Relaxed surfaces of Zr3SiO (Cmcm)

Miller indices refer to the conventional cell with roughly a = 3.5 Å, b = 11.1 Å, c = 8.5 Å. A slab's termination, or an adsorbate's site, needn't be the most stable one. Unless it was free, the lattice is the bulk crystal's, which may come from another functional.

A (130) slab (8 O, 8 Si and 24 Zr atoms), relaxed in RPBE:
40
Lattice="7.7073 0 0 0 8.5581 0 0 0 23.884" pbc="T T F"
Si 2.137 6.419 7.422
Zr 7.557 4.804 7.92
Zr 4.811 6.419 7.886
Zr 7.557 8.034 7.92
O 5.206 0.026 8.069
O 5.206 4.253 8.069
Si 0.721 2.14 8.313
Zr 2.95 0.455 8.433
Zr 2.95 3.824 8.433
Zr 5.704 2.14 8.607
Si 7.308 6.419 10.024
Zr 2.342 6.419 10.207
Zr 5.145 4.74 10.483
Zr 5.145 8.097 10.483
O 2.811 0.017 10.667
O 2.811 4.262 10.667
Zr 0.507 0.502 10.805
Zr 0.507 3.777 10.805
Zr 3.347 2.14 11.178
Si 6.051 2.14 11.251
Si 4.874 6.419 12.632
Zr 7.578 6.419 12.706
Zr 2.711 4.781 13.079
Zr 2.711 8.056 13.079
O 0.407 4.296 13.217
O 0.407 8.541 13.217
Zr 5.78 0.461 13.401
Zr 5.78 3.818 13.401
Zr 0.875 2.14 13.677
Si 3.617 2.14 13.86
Zr 5.221 6.419 15.277
Zr 0.268 4.734 15.451
Zr 0.268 8.103 15.451
Si 2.497 6.419 15.571
O 5.719 4.305 15.815
O 5.719 8.532 15.815
Zr 3.369 0.525 15.964
Zr 6.114 2.14 15.997
Zr 3.369 3.755 15.964
Si 1.081 2.14 16.462

A (130) slab with H added as an adsorbate (1 H, 8 O, 8 Si and 24 Zr atoms), relaxed in RPBE with the first 20 atoms held:
41
Lattice="7.7073 0 0 0 8.5581 0 0 0 23.884" pbc="T T F"
Si 2.137 6.419 6.172
Zr 4.811 6.419 6.636
Zr 7.557 4.804 6.67
Zr 7.557 8.034 6.67
O 5.206 0.026 6.819
O 5.206 4.253 6.819
Si 0.721 2.14 7.063
Zr 2.95 0.455 7.183
Zr 2.95 3.824 7.183
Zr 5.704 2.14 7.357
Si 7.308 6.419 8.774
Zr 2.342 6.419 8.957
Zr 5.145 4.74 9.233
Zr 5.145 8.097 9.233
O 2.811 0.017 9.417
O 2.811 4.262 9.417
Zr 0.507 0.502 9.555
Zr 0.507 3.777 9.555
Zr 3.347 2.14 9.928
Si 6.051 2.14 10.001
Si 4.867 6.419 11.381
Zr 7.571 6.419 11.457
Zr 2.704 4.78 11.822
Zr 2.704 8.057 11.822
O 0.39 4.297 11.97
O 0.39 8.54 11.97
Zr 5.759 0.468 12.161
Zr 5.759 3.811 12.161
Zr 0.858 2.14 12.399
Si 3.589 2.14 12.608
Zr 5.185 6.419 14.025
Zr 0.248 4.718 14.204
Zr 0.248 8.119 14.204
Si 2.453 6.419 14.314
O 5.703 4.321 14.565
O 5.704 8.517 14.565
Zr 3.347 0.516 14.731
Zr 3.347 3.763 14.731
Zr 6.074 2.14 14.779
Si 1.03 2.14 15.181
H 4.218 2.14 15.797

A (130) slab with H added as an adsorbate (1 H, 8 O, 8 Si and 24 Zr atoms), relaxed in RPBE with the first 20 atoms held:
41
Lattice="7.7073 0 0 0 8.5581 0 0 0 23.884" pbc="T T F"
Si 2.137 6.419 6.172
Zr 4.811 6.419 6.636
Zr 7.557 4.804 6.67
Zr 7.557 8.034 6.67
O 5.206 0.026 6.819
O 5.206 4.253 6.819
Si 0.721 2.14 7.063
Zr 2.95 0.455 7.183
Zr 2.95 3.824 7.183
Zr 5.704 2.14 7.357
Si 7.308 6.419 8.774
Zr 2.342 6.419 8.957
Zr 5.145 4.74 9.233
Zr 5.145 8.097 9.233
O 2.811 0.017 9.417
O 2.811 4.262 9.417
Zr 0.507 0.502 9.555
Zr 0.507 3.777 9.555
Zr 3.347 2.14 9.928
Si 6.051 2.14 10.001
Si 4.879 6.419 11.404
Zr 7.577 6.419 11.459
Zr 2.714 4.776 11.819
Zr 2.714 8.061 11.819
O 0.415 4.299 11.973
O 0.415 8.538 11.973
Zr 5.782 0.466 12.157
Zr 5.782 3.813 12.157
Zr 0.872 2.14 12.395
Si 3.601 2.14 12.594
Zr 5.267 6.419 14.063
Zr 0.298 4.765 14.212
Zr 0.298 8.072 14.212
Si 2.54 6.419 14.317
O 5.69 0.031 14.544
O 5.69 4.248 14.544
Zr 3.383 0.527 14.699
Zr 3.383 3.752 14.699
Zr 6.147 2.14 14.765
H 7.135 6.419 15.139
Si 1.107 2.14 15.188

A (130) slab with Cl added as an adsorbate (1 Cl, 8 O, 8 Si and 24 Zr atoms), relaxed in RPBE with the first 20 atoms held:
41
Lattice="7.7073 0 0 0 8.5581 0 0 0 23.884" pbc="T T F"
Si 2.137 6.419 6.172
Zr 4.811 6.419 6.636
Zr 7.557 4.804 6.67
Zr 7.557 8.034 6.67
O 5.206 0.026 6.819
O 5.206 4.253 6.819
Si 0.721 2.14 7.063
Zr 2.95 0.455 7.183
Zr 2.95 3.824 7.183
Zr 5.704 2.14 7.357
Si 7.308 6.419 8.774
Zr 2.342 6.419 8.957
Zr 5.145 4.74 9.233
Zr 5.145 8.097 9.233
O 2.811 0.017 9.417
O 2.811 4.262 9.417
Zr 0.507 0.502 9.555
Zr 0.507 3.777 9.555
Zr 3.347 2.14 9.928
Si 6.051 2.14 10.001
Si 4.862 6.419 11.378
Zr 7.568 6.419 11.454
Zr 2.697 4.78 11.82
Zr 2.698 8.058 11.82
O 0.379 4.298 11.961
O 0.379 8.539 11.962
Zr 5.751 0.468 12.156
Zr 5.751 3.811 12.156
Zr 0.856 2.14 12.38
Si 3.591 2.139 12.643
Zr 5.175 6.419 14.019
Zr 0.24 4.714 14.194
Zr 0.24 8.122 14.194
Si 2.442 6.418 14.293
O 5.706 4.329 14.547
O 5.707 8.508 14.547
Zr 3.308 0.5 14.76
Zr 6.049 2.14 14.777
Zr 3.308 3.778 14.759
Si 0.985 2.139 15.14
Cl 4.263 2.14 16.743

A (130) slab with Cl added as an adsorbate (1 Cl, 8 O, 8 Si and 24 Zr atoms), relaxed in RPBE with the first 20 atoms held:
41
Lattice="7.7073 0 0 0 8.5581 0 0 0 23.884" pbc="T T F"
Si 2.137 6.419 6.172
Zr 4.811 6.419 6.636
Zr 7.557 4.804 6.67
Zr 7.557 8.034 6.67
O 5.206 0.026 6.819
O 5.206 4.253 6.819
Si 0.721 2.14 7.063
Zr 2.95 0.455 7.183
Zr 2.95 3.824 7.183
Zr 5.704 2.14 7.357
Si 7.308 6.419 8.774
Zr 2.342 6.419 8.957
Zr 5.145 4.74 9.233
Zr 5.145 8.097 9.233
O 2.811 0.017 9.417
O 2.811 4.262 9.417
Zr 0.507 0.502 9.555
Zr 0.507 3.777 9.555
Zr 3.347 2.14 9.928
Si 6.051 2.14 10.001
Si 4.893 6.419 11.407
Zr 7.593 6.419 11.481
Zr 2.724 4.775 11.811
Zr 2.724 8.062 11.811
O 0.42 4.296 11.978
O 0.42 8.541 11.978
Zr 5.79 0.465 12.155
Zr 5.791 3.815 12.155
Zr 0.877 2.14 12.403
Si 3.607 2.14 12.584
Zr 5.275 6.418 14.08
Zr 0.342 4.753 14.249
Zr 0.342 8.084 14.249
Si 2.575 6.419 14.277
O 5.693 0.051 14.502
O 5.694 4.228 14.501
Zr 3.398 0.529 14.689
Zr 3.398 3.751 14.689
Zr 6.163 2.14 14.763
Si 1.124 2.139 15.202
Cl 7.095 6.419 16.144

A (130) slab with OH added as an adsorbate (1 H, 9 O, 8 Si and 24 Zr atoms), relaxed in RPBE with the first 20 atoms held:
42
Lattice="7.7073 0 0 0 8.5581 0 0 0 23.884" pbc="T T F"
Si 2.137 6.419 6.172
Zr 4.811 6.419 6.636
Zr 7.557 4.804 6.67
Zr 7.557 8.034 6.67
O 5.206 0.026 6.819
O 5.206 4.253 6.819
Si 0.721 2.14 7.063
Zr 2.95 0.455 7.183
Zr 2.95 3.824 7.183
Zr 5.704 2.14 7.357
Si 7.308 6.419 8.774
Zr 2.342 6.419 8.957
Zr 5.145 4.74 9.233
Zr 5.145 8.097 9.233
O 2.811 0.017 9.417
O 2.811 4.262 9.417
Zr 0.507 0.502 9.555
Zr 0.507 3.777 9.555
Zr 3.347 2.14 9.928
Si 6.051 2.14 10.001
Si 4.872 6.419 11.383
Zr 7.573 6.419 11.452
Zr 2.707 4.781 11.822
Zr 2.707 8.057 11.822
O 0.393 4.299 11.964
O 0.393 8.538 11.964
Zr 5.762 0.471 12.161
Zr 5.761 3.808 12.161
Zr 0.863 2.14 12.392
Si 3.59 2.139 12.61
Zr 5.21 6.418 14.029
Zr 0.273 4.731 14.198
Zr 0.273 8.106 14.198
Si 2.485 6.418 14.325
O 5.742 4.323 14.553
O 5.743 8.514 14.552
Zr 3.35 0.523 14.729
Zr 3.348 3.755 14.727
Zr 6.113 2.139 14.791
Si 1.024 2.14 15.168
O 4.317 2.141 16.144
H 4.161 2.143 17.1

A (130) slab with OH added as an adsorbate (1 H, 9 O, 8 Si and 24 Zr atoms), relaxed in RPBE with the first 20 atoms held:
42
Lattice="7.7073 0 0 0 8.5581 0 0 0 23.884" pbc="T T F"
Si 2.137 6.419 6.172
Zr 4.811 6.419 6.636
Zr 7.557 4.804 6.67
Zr 7.557 8.034 6.67
O 5.206 0.026 6.819
O 5.206 4.253 6.819
Si 0.721 2.14 7.063
Zr 2.95 0.455 7.183
Zr 2.95 3.824 7.183
Zr 5.704 2.14 7.357
Si 7.308 6.419 8.774
Zr 2.342 6.419 8.957
Zr 5.145 4.74 9.233
Zr 5.145 8.097 9.233
O 2.811 0.017 9.417
O 2.811 4.262 9.417
Zr 0.507 0.502 9.555
Zr 0.507 3.777 9.555
Zr 3.347 2.14 9.928
Si 6.051 2.14 10.001
Si 4.886 6.419 11.409
Zr 7.585 6.419 11.472
Zr 2.721 4.772 11.807
Zr 2.721 8.065 11.807
O 0.418 4.297 11.98
O 0.418 8.54 11.98
Zr 5.787 0.465 12.157
Zr 5.787 3.814 12.157
Zr 0.872 2.139 12.401
Si 3.601 2.14 12.583
Zr 5.281 6.418 14.086
Zr 0.327 4.773 14.23
Zr 0.327 8.063 14.23
Si 2.576 6.419 14.285
O 5.672 0.058 14.526
O 5.672 4.221 14.526
Zr 3.391 0.529 14.686
Zr 3.391 3.751 14.686
Zr 6.159 2.14 14.771
Si 1.115 2.139 15.199
O 7.094 6.419 15.519
H 7.14 6.415 16.488

A (010) slab with Zr2O4 beyond the crystal's formula (12 O, 8 Si and 26 Zr atoms), relaxed in r2SCAN:
46
Lattice="3.5082 0 0 0 16.9975 0 0 0 27.3795" pbc="T T F"
Zr 0 10.631 7.774
O 0 8.61 8.287
O 0 12.642 8.313
O 0 4.503 8.373
O 0 16.744 8.405
Zr 0 6.506 8.933
Zr 0 14.745 8.961
Zr 1.754 0.33 9.527
Zr 1.754 3.916 9.49
Zr 1.754 8.976 9.71
Zr 1.754 12.288 9.737
Si 0 2.126 10.921
Si 1.754 6.372 10.893
Si 1.754 14.876 10.924
Si 0 10.626 11.05
Zr 0 4.69 12.14
Zr 0 8.053 12.186
Zr 0 13.208 12.226
Zr 0 16.545 12.189
Zr 1.754 2.105 12.987
Zr 1.754 10.645 13.096
O 1.754 4.207 13.624
O 1.754 0 13.69
O 1.754 8.499 13.69
O 1.754 12.791 13.756
Zr 1.754 6.352 14.283
Zr 1.754 14.893 14.393
Zr 0 0.453 15.19
Zr 0 3.79 15.154
Zr 0 8.944 15.193
Zr 0 12.307 15.24
Si 0 6.372 16.33
Si 1.754 2.121 16.456
Si 1.754 10.625 16.487
Si 0 14.871 16.459
Zr 1.754 4.709 17.643
Zr 1.754 8.022 17.669
Zr 1.754 13.082 17.889
Zr 1.754 16.667 17.852
Zr 0 2.253 18.418
Zr 0 10.491 18.447
O 0 0.253 18.974
O 0 12.494 19.007
O 0 4.356 19.066
O 0 8.387 19.092
Zr 0 6.367 19.606

A (010) slab with Zr2O2 beyond the crystal's formula (6 O, 4 Si and 14 Zr atoms), relaxed in r2SCAN:
24
Lattice="3.5082 0 0 0 8.4988 0 0 0 27.3795" pbc="T T F"
Zr 0 2.125 7.807
O 0 0.053 8.286
O 0 4.196 8.286
Zr 0 6.374 8.877
Zr 1.754 0.408 9.664
Zr 1.754 3.841 9.664
Si 1.754 6.374 10.857
Si 0 2.125 10.963
Zr 0 4.713 12.179
Zr 0 8.035 12.179
Zr 1.754 2.125 13.028
O 1.754 0 13.69
O 1.754 4.249 13.69
Zr 1.754 6.374 14.351
Zr 0 0.463 15.2
Zr 0 3.786 15.2
Si 0 6.374 16.417
Si 1.754 2.125 16.522
Zr 1.754 4.658 17.715
Zr 1.754 8.09 17.715
Zr 0 2.125 18.502
O 0 4.302 19.093
O 0 8.446 19.093
Zr 0 6.374 19.572

A (010) slab with O2 beyond the crystal's formula (6 O, 4 Si and 12 Zr atoms), relaxed in r2SCAN:
22
Lattice="3.5082 0 0 0 8.4988 0 0 0 26.0666" pbc="T T F"
O 0 4.371 7.768
O 0 8.377 7.768
Zr 0 6.374 8.355
Zr 1.754 0.402 8.898
Zr 1.754 3.848 8.898
Si 1.754 6.374 10.303
Si 0 2.125 10.354
Zr 0 4.685 11.547
Zr 0 8.063 11.547
Zr 1.754 2.125 12.4
O 1.754 0 13.033
O 1.754 4.249 13.033
Zr 1.754 6.374 13.666
Zr 0 0.436 14.52
Zr 0 3.814 14.52
Si 0 6.374 15.712
Si 1.754 2.125 15.763
Zr 1.754 4.651 17.169
Zr 1.754 8.097 17.169
Zr 0 2.125 17.711
O 0 0.122 18.298
O 0 4.127 18.298
